Relaxed structures: SrFeO6I

In SrFeO6I, one I atom in 6 was replaced by S, Cl or Te. All runs used one cell of 54 atoms, in which the atoms and the lattice relaxed.

SrFeO6I (P312), spin-polarized, not the ground state, relaxed in r2SCAN:
{"group": "P312", "cell": {"a": 5.202, "c": 5.349}, "sites": [["Fe", "1d", "1/3", "2/3", 0.5], ["I", "1f", "2/3", "1/3", 0.5], ["O", "6l", 0.3875, 0.0199, 0.7007], ["Sr", "1a", 0, 0, 0]]}

SrFeO6I (P312), spin-polarized, not the ground state, relaxed in r2SCAN+rVV10:
{"group": "P312", "cell": {"a": 5.191, "c": 5.304}, "sites": [["Fe", "1d", "1/3", "2/3", 0.5], ["I", "1f", "2/3", "1/3", 0.5], ["O", "6l", 0.3874, 0.0196, 0.7024], ["Sr", "1a", 0, 0, 0]]}

S substituting for I in SrFeO6I (P312), 1 in 6, spin-polarized, not the ground state, relaxed in r2SCAN:
{"group": "R32", "cell": {"a": 8.904, "c": 32.043}, "sites": [["Fe", "9d", 0, 0.6683, 0], ["Fe", "9e", 0, 0.6853, 0.5], ["I", "3a", 0, 0, 0], ["I", "6c", 0, 0, 0.1666], ["I", "6c", 0, 0, 0.3345], ["O", "18f", 0.0641, 0.8669, 0.7991], ["O", "18f", 0.0774, 0.9004, 0.47], ["O", "18f", 0.0817, 0.8829, 0.632], ["O", "18f", 0.0821, 0.8844, 0.3005], ["O", "18f", 0.0856, 0.8859, 0.9665], ["O", "18f", 0.0921, 0.891, 0.1336], ["S", "3b", 0, 0, 0.5], ["Sr", "18f", 0.0023, 0.3424, 0.9155]]}

S substituting for I in SrFeO6I (P312), 1 in 6, spin-polarized, not the ground state, relaxed in PBEsol:
{"group": "R32", "cell": {"a": 8.855, "c": 31.958}, "sites": [["Fe", "9d", 0, 0.6694, 0], ["Fe", "9e", 0, 0.6909, 0.5], ["I", "3a", 0, 0, 0], ["I", "6c", 0, 0, 0.1634], ["I", "6c", 0, 0, 0.3358], ["O", "18f", 0.0509, 0.8517, 0.8003], ["O", "18f", 0.0754, 0.8959, 0.47], ["O", "18f", 0.0797, 0.8819, 0.3007], ["O", "18f", 0.0852, 0.8831, 0.6308], ["O", "18f", 0.0876, 0.8858, 0.9662], ["O", "18f", 0.0972, 0.8921, 0.1311], ["S", "3b", 0, 0, 0.5], ["Sr", "18f", 0.0044, 0.3206, 0.2489]]}

S substituting for I in SrFeO6I (P312), 1 in 6, spin-polarized, not the ground state, relaxed in r2SCAN+rVV10:
{"group": "R32", "cell": {"a": 8.883, "c": 31.775}, "sites": [["Fe", "9d", 0, 0.6853, 0], ["Fe", "9e", 0, 0.6684, 0.5], ["I", "3b", 0, 0, 0.5], ["I", "6c", 0, 0, 0.1653], ["I", "6c", 0, 0, 0.3334], ["O", "18f", 0.0634, 0.8662, 0.2987], ["O", "18f", 0.0776, 0.9004, 0.9697], ["O", "18f", 0.0814, 0.8823, 0.1315], ["O", "18f", 0.0821, 0.8844, 0.8004], ["O", "18f", 0.086, 0.886, 0.4662], ["O", "18f", 0.0924, 0.891, 0.6334], ["S", "3a", 0, 0, 0], ["Sr", "18f", 0.0028, 0.3435, 0.4155]]}

Cl substituting for I in SrFeO6I (P312), 1 in 6, spin-polarized, not the ground state, relaxed in r2SCAN:
{"group": "R32", "cell": {"a": 8.936, "c": 32.002}, "sites": [["Cl", "3b", 0, 0, 0.5], ["Fe", "9d", 0, 0.6673, 0], ["Fe", "9e", 0, 0.68, 0.5], ["I", "3a", 0, 0, 0], ["I", "6c", 0, 0, 0.1678], ["I", "6c", 0, 0, 0.334], ["O", "18f", 0.0687, 0.8715, 0.7982], ["O", "18f", 0.0801, 0.9027, 0.4697], ["O", "18f", 0.0811, 0.8827, 0.6323], ["O", "18f", 0.083, 0.885, 0.3003], ["O", "18f", 0.0841, 0.8852, 0.9664], ["O", "18f", 0.0894, 0.8895, 0.1344], ["Sr", "18f", 0.0003, 0.3375, 0.9157]]}

Cl substituting for I in SrFeO6I (P312), 1 in 6, spin-polarized, not the ground state, relaxed in PBEsol:
{"group": "R32", "cell": {"a": 8.936, "c": 31.812}, "sites": [["Cl", "3a", 0, 0, 0], ["Fe", "9d", 0, 0.6805, 0], ["Fe", "9e", 0, 0.6674, 0.5], ["I", "3b", 0, 0, 0.5], ["I", "6c", 0, 0, 0.1659], ["I", "6c", 0, 0, 0.3323], ["O", "18f", 0.068, 0.8695, 0.2979], ["O", "18f", 0.0797, 0.9019, 0.9695], ["O", "18f", 0.0816, 0.8819, 0.1318], ["O", "18f", 0.0831, 0.8839, 0.7999], ["O", "18f", 0.0846, 0.8844, 0.466], ["O", "18f", 0.0899, 0.8884, 0.6338], ["Sr", "18f", 0.0011, 0.3378, 0.4157]]}

Cl substituting for I in SrFeO6I (P312), 1 in 6, spin-polarized, not the ground state, relaxed in r2SCAN+rVV10:
{"group": "R32", "cell": {"a": 8.915, "c": 31.728}, "sites": [["Cl", "3a", 0, 0, 0], ["Fe", "9d", 0, 0.6801, 0], ["Fe", "9e", 0, 0.6675, 0.5], ["I", "3b", 0, 0, 0.5], ["I", "6c", 0, 0, 0.1658], ["I", "6c", 0, 0, 0.3321], ["O", "18f", 0.0679, 0.8707, 0.2978], ["O", "18f", 0.0802, 0.9028, 0.9695], ["O", "18f", 0.0807, 0.8822, 0.1318], ["O", "18f", 0.083, 0.885, 0.8002], ["O", "18f", 0.0845, 0.8852, 0.4661], ["O", "18f", 0.0898, 0.8897, 0.6341], ["Sr", "18f", 0.0006, 0.3383, 0.4157]]}

Te substituting for I in SrFeO6I (P312), 1 in 6, spin-polarized, not the ground state, relaxed in r2SCAN:
{"group": "R32", "cell": {"a": 8.991, "c": 32.148}, "sites": [["Fe", "9d", 0, 0.6674, 0], ["Fe", "9e", 0, 0.6704, 0.5], ["I", "3a", 0, 0, 0], ["I", "6c", 0, 0, 0.1651], ["I", "6c", 0, 0, 0.3335], ["O", "18f", 0.0778, 0.8751, 0.4661], ["O", "18f", 0.0786, 0.8808, 0.801], ["O", "18f", 0.0807, 0.8834, 0.3], ["O", "18f", 0.0824, 0.8845, 0.6331], ["O", "18f", 0.0826, 0.8846, 0.9666], ["O", "18f", 0.0835, 0.8853, 0.1323], ["Sr", "18f", 0.0013, 0.3369, 0.9166], ["Te", "3b", 0, 0, 0.5]]}

Te substituting for I in SrFeO6I (P312), 1 in 6, spin-polarized, not the ground state, relaxed in PBEsol:
{"group": "R32", "cell": {"a": 8.959, "c": 31.997}, "sites": [["Fe", "9d", 0, 0.6742, 0], ["Fe", "9e", 0, 0.6684, 0.5], ["I", "3b", 0, 0, 0.5], ["I", "6c", 0, 0, 0.1653], ["I", "6c", 0, 0, 0.3378], ["O", "18f", 0.0709, 0.8707, 0.3023], ["O", "18f", 0.0767, 0.867, 0.9664], ["O", "18f", 0.0783, 0.8809, 0.8], ["O", "18f", 0.0841, 0.8842, 0.4663], ["O", "18f", 0.085, 0.8844, 0.1319], ["O", "18f", 0.0878, 0.8862, 0.6299], ["Sr", "18f", 0.0007, 0.3232, 0.2499], ["Te", "3a", 0, 0, 0]]}

Te substituting for I in SrFeO6I (P312), 1 in 6, spin-polarized, not the ground state, relaxed in r2SCAN+rVV10:
{"group": "R32", "cell": {"a": 8.971, "c": 31.876}, "sites": [["Fe", "9d", 0, 0.6675, 0], ["Fe", "9e", 0, 0.6703, 0.5], ["I", "3a", 0, 0, 0], ["I", "6c", 0, 0, 0.1651], ["I", "6c", 0, 0, 0.3335], ["O", "18f", 0.0776, 0.8749, 0.4658], ["O", "18f", 0.0788, 0.8808, 0.8007], ["O", "18f", 0.0805, 0.8831, 0.2997], ["O", "18f", 0.0824, 0.8843, 0.6328], ["O", "18f", 0.0826, 0.8845, 0.9663], ["O", "18f", 0.0833, 0.8849, 0.132], ["Sr", "18f", 0.0014, 0.3369, 0.9166], ["Te", "3b", 0, 0, 0.5]]}
